Relaxed point defects in Rb2VAgTe4 (Fddd)

Each is one defect in a periodic cell, named by the atoms that it adds and removes. Nearby atoms may have rearranged, and its site needn't be the most stable one. Unless it was free, the lattice is the bulk crystal's, which may come from another functional.

One Ag vacancy (Ag7Rb16Te32V8), relaxed in r2SCAN+rVV10:
63
Lattice="12.4612 0 0 0 14.3007 0 0 -21.4511 12.9341" pbc="T T T"
Rb 2.321 -1.837 1.443
Rb 11.697 5.412 1.443
Rb 8.62 -1.84 1.478
Rb 5.398 5.415 1.478
Te 5.637 0.301 1.722
Te 11.864 0.304 1.724
Te 2.155 3.272 1.724
Te 8.382 3.274 1.722
Te 8.721 7.441 1.712
Te 5.298 10.434 1.712
Te 2.393 7.575 1.847
Te 11.626 10.301 1.847
V 3.915 -5.363 3.234
Ag 7.009 -5.363 3.234
V 10.104 -5.363 3.234
V 0.779 1.788 3.234
Ag 3.898 1.788 3.234
V 7.009 1.788 3.234
Ag 10.121 1.788 3.234
Te 11.626 -6.726 4.62
Te 2.393 -4 4.62
Te 2.155 0.304 4.743
Te 8.382 0.301 4.745
Te 5.637 3.274 4.745
Te 11.864 3.272 4.743
Te 5.298 -6.859 4.755
Te 8.721 -3.866 4.755
Rb 5.398 -1.84 4.989
Rb 11.697 -1.837 5.024
Rb 2.321 5.412 5.024
Rb 8.62 5.415 4.989
Rb 3.909 -12.527 7.915
Rb 10.11 -12.499 7.915
Rb 0.779 -5.363 7.87
Rb 7.009 -5.363 7.878
Te 10.337 -7.495 8.144
Te 3.682 -3.231 8.144
Te 0.622 -10.445 8.213
Te 6.85 -10.411 8.186
Te 4.089 -7.454 8.192
Te 9.93 -3.271 8.192
Te 0.935 -0.28 8.213
Te 7.169 -0.314 8.186
V 2.312 -16.088 9.701
Ag 5.42 -16.088 9.701
V 8.55 -16.088 9.701
Ag 11.664 -16.088 9.701
Ag 2.355 -8.938 9.701
V 5.469 -8.938 9.701
Ag 8.598 -8.938 9.701
V 11.707 -8.938 9.701
Te 0.935 -17.595 11.188
Te 7.169 -17.562 11.215
Te 9.93 -14.605 11.209
Te 4.089 -10.422 11.209
Te 6.85 -7.464 11.215
Te 0.622 -7.431 11.188
Te 3.682 -14.645 11.257
Te 10.337 -10.381 11.257
Rb 0.779 -12.513 11.532
Rb 7.009 -12.513 11.523
Rb 10.11 -5.377 11.487
Rb 3.909 -5.349 11.487
